Relaxed structures: P63/m Si3N4(0001) on R-3m MgAl2Se4(0001)

1 cell of Si3N4(0001) on 4 of MgAl2Se4(0001), with [2-1-10] along [1-210]; the film is strained by +2.0% and +2.0% in the plane and −0.6% along its normal. The learned potential PET-MAD placed the film on the substrate, for up to three pairs of terminations. DFT then relaxed up to 6 Å on each side of the interface, with the rest of the substrate held and the rest of the film rigid, and the same atoms of each slab alone.

The interface (16 Al, 8 Mg, 52 N, 32 Se and 39 Si atoms), relaxed in r2SCAN+rVV10:
147
Lattice="7.7483 0 0 -3.8742 6.7102 0 0 0 56" pbc="T T F"
Se 1.94 1.104 6.891
Se 5.815 1.104 6.891
Se 0.003 4.459 6.891
Se 3.877 4.459 6.891
Al 0.003 2.222 7.951
Al 3.877 2.222 7.951
Al -1.935 5.577 7.951
Al 1.94 5.577 7.951
Se 0.001 2.236 10.234
Se 3.875 2.236 10.234
Se -1.936 5.591 10.234
Se 1.938 5.591 10.234
Mg 1.937 1.118 11.668
Mg 5.811 1.118 11.668
Mg 0 4.473 11.668
Mg 3.874 4.473 11.668
Se 0 0 13.101
Se 3.874 0 13.101
Se -1.937 3.355 13.101
Se 1.937 3.355 13.101
Al 0 0 15.386
Al 3.874 0 15.386
Al -1.937 3.355 15.386
Al 1.937 3.355 15.386
Se 1.937 1.118 16.438
Se 5.811 1.118 16.438
Se 0 4.473 16.438
Se 3.874 4.473 16.438
Se 0 0 19.756
Se 3.874 0 19.756
Se -1.937 3.355 19.756
Se 1.937 3.355 19.756
Al 1.937 1.118 20.808
Al 5.811 1.118 20.808
Al 0 4.473 20.808
Al 3.874 4.473 20.808
Se 1.937 1.118 23.093
Se 5.811 1.118 23.093
Se 0 4.473 23.093
Se 3.874 4.473 23.093
Mg 0 0 24.526
Mg 3.874 0 24.526
Mg -1.937 3.355 24.526
Mg 1.937 3.355 24.526
Se 1.937 5.592 25.918
Se -0.024 2.203 25.972
Se 3.857 2.274 25.972
Se -1.896 5.588 25.973
Al 1.936 5.59 28.19
Al -0.149 2.179 28.259
Al 3.899 2.392 28.26
Al -1.816 5.49 28.26
Se 3.962 0.144 29.188
Se 1.766 3.357 29.188
Se 3.954 6.559 29.188
Se 5.81 3.353 29.413
N 1.934 5.59 31.523
N -0.544 1.384 31.665
N 3.405 3.129 31.664
N -0.933 5.547 31.663
Si 1.971 3.864 31.828
Si 0.42 6.421 31.826
Si 3.411 6.485 31.827
Si -0.526 2.336 33.046
Si 4.221 2.638 33.045
Si -1.766 5.086 33.045
N 4.409 0.872 33.086
N 0.908 3.382 33.087
N 5.808 3.353 33.087
N 4.359 5.806 33.087
N -0.482 1.355 34.54
N 3.349 3.089 34.539
N -0.939 5.615 34.539
N 1.934 5.59 34.517
Si 1.762 3.832 34.56
Si 3.542 6.32 34.559
Si 0.499 6.617 34.558
N 4.384 0.9 35.985
Si -0.529 2.313 35.982
Si 4.203 2.651 35.981
N 0.898 3.345 35.987
N 5.809 3.353 35.992
Si -1.745 5.095 35.981
N -3.352 5.814 35.986
N -0.5 1.328 37.429
N 3.335 3.12 37.427
Si 1.735 3.844 37.429
N -0.904 5.611 37.427
N 1.935 5.589 37.428
Si 3.546 6.29 37.428
Si 0.524 6.635 37.426
N 4.372 0.905 38.869
Si -0.527 2.309 38.872
Si 4.198 2.654 38.87
N 0.9 3.333 38.871
N 5.809 3.353 38.87
Si -1.74 5.097 38.87
N -3.341 5.822 38.871
N -0.5 1.328 40.315
N 3.335 3.12 40.312
Si 1.735 3.844 40.315
N -0.904 5.611 40.312
N 1.935 5.589 40.313
Si 3.546 6.29 40.313
Si 0.524 6.635 40.312
N 4.372 0.905 41.754
Si -0.527 2.309 41.757
Si 4.198 2.654 41.755
N 0.9 3.333 41.757
N 5.809 3.353 41.755
Si -1.74 5.097 41.755
N -3.341 5.822 41.756
N -0.5 1.328 43.2
N 3.335 3.12 43.197
Si 1.735 3.844 43.2
N -0.904 5.611 43.197
N 1.935 5.589 43.198
Si 3.546 6.29 43.198
Si 0.524 6.635 43.197
N 4.386 0.902 44.63
Si -0.53 2.313 44.644
Si 4.204 2.654 44.643
N 0.896 3.346 44.632
N 5.809 3.354 44.64
Si -1.744 5.095 44.643
N -3.353 5.811 44.631
Si 1.76 3.824 46.048
Si 3.549 6.323 46.046
Si 0.491 6.624 46.045
N -0.472 1.358 46.092
N 3.347 3.083 46.09
N -0.946 5.623 46.09
N 1.933 5.59 46.118
N 4.449 0.883 47.512
N 0.879 3.415 47.515
N 4.344 5.765 47.514
Si -0.529 2.326 47.609
Si 4.215 2.647 47.608
N 5.81 3.354 47.564
Si -1.757 5.089 47.608
Si 1.987 3.901 48.713
Si 0.439 6.39 48.711
Si 3.375 6.485 48.716
N -0.528 1.352 48.979
N 3.369 3.14 48.972
N -0.913 5.578 48.976
N 1.932 5.594 49.162

The strained slab of P63/m Si3N4(0001) alone (52 N and 39 Si atoms), relaxed in r2SCAN+rVV10:
91
Lattice="7.7483 0 0 -3.8742 6.7102 0 0 0 30.72" pbc="T T F"
N 1.934 5.59 6.486
N -0.533 1.342 6.693
N 3.363 3.141 6.693
N -0.901 5.578 6.693
Si 1.973 3.899 6.934
Si 0.45 6.403 6.933
Si 3.381 6.47 6.933
Si -0.528 2.323 8.06
Si 4.21 2.647 8.06
N 5.809 3.354 8.097
Si -1.753 5.091 8.06
N 4.437 0.882 8.15
N 0.886 3.402 8.151
N 4.354 5.777 8.15
N -0.477 1.356 9.578
N 3.348 3.086 9.578
Si 1.76 3.828 9.617
N -0.941 5.619 9.577
N 1.935 5.59 9.554
Si 3.549 6.32 9.617
Si 0.496 6.623 9.616
N 4.385 0.902 11.037
Si -0.53 2.311 11.023
Si 4.203 2.654 11.022
N 0.897 3.345 11.039
N 5.81 3.353 11.031
Si -1.742 5.095 11.023
N -3.349 5.814 11.038
N -0.499 1.328 12.476
N 3.336 3.12 12.474
Si 1.736 3.844 12.476
N -0.903 5.611 12.474
N 1.936 5.589 12.474
Si 3.547 6.29 12.475
Si 0.525 6.635 12.473
N 4.373 0.905 13.916
Si -0.527 2.309 13.919
Si 4.199 2.654 13.916
N 0.901 3.333 13.918
N 5.81 3.353 13.916
Si -1.739 5.097 13.916
N -3.34 5.822 13.917
N -0.499 1.328 15.361
N 3.336 3.12 15.359
Si 1.736 3.844 15.361
N -0.903 5.611 15.359
N 1.936 5.589 15.359
Si 3.547 6.29 15.36
Si 0.525 6.635 15.358
N 4.373 0.905 16.801
Si -0.527 2.309 16.804
Si 4.199 2.654 16.801
N 0.901 3.333 16.803
N 5.81 3.353 16.802
Si -1.739 5.097 16.801
N -3.34 5.822 16.802
N -0.499 1.328 18.246
N 3.336 3.12 18.244
Si 1.736 3.844 18.246
N -0.903 5.611 18.244
N 1.936 5.589 18.244
Si 3.547 6.29 18.245
Si 0.525 6.635 18.243
N 4.386 0.902 19.676
Si -0.53 2.313 19.691
Si 4.205 2.654 19.689
N 0.896 3.346 19.679
N 5.81 3.354 19.687
Si -1.743 5.095 19.689
N -3.352 5.811 19.678
N -0.471 1.358 21.138
N 3.348 3.083 21.137
Si 1.761 3.824 21.094
N -0.945 5.623 21.137
Si 3.55 6.323 21.093
Si 0.492 6.624 21.092
N 1.934 5.59 21.164
N 4.45 0.883 22.559
N 0.88 3.415 22.562
N 5.811 3.354 22.61
N 4.345 5.765 22.56
Si -0.528 2.326 22.656
Si 4.216 2.648 22.654
Si -1.756 5.089 22.654
Si 1.988 3.901 23.76
Si 0.44 6.39 23.757
Si 3.376 6.485 23.763
N -0.527 1.352 24.025
N 3.37 3.14 24.018
N -0.912 5.579 24.022
N 1.933 5.594 24.208
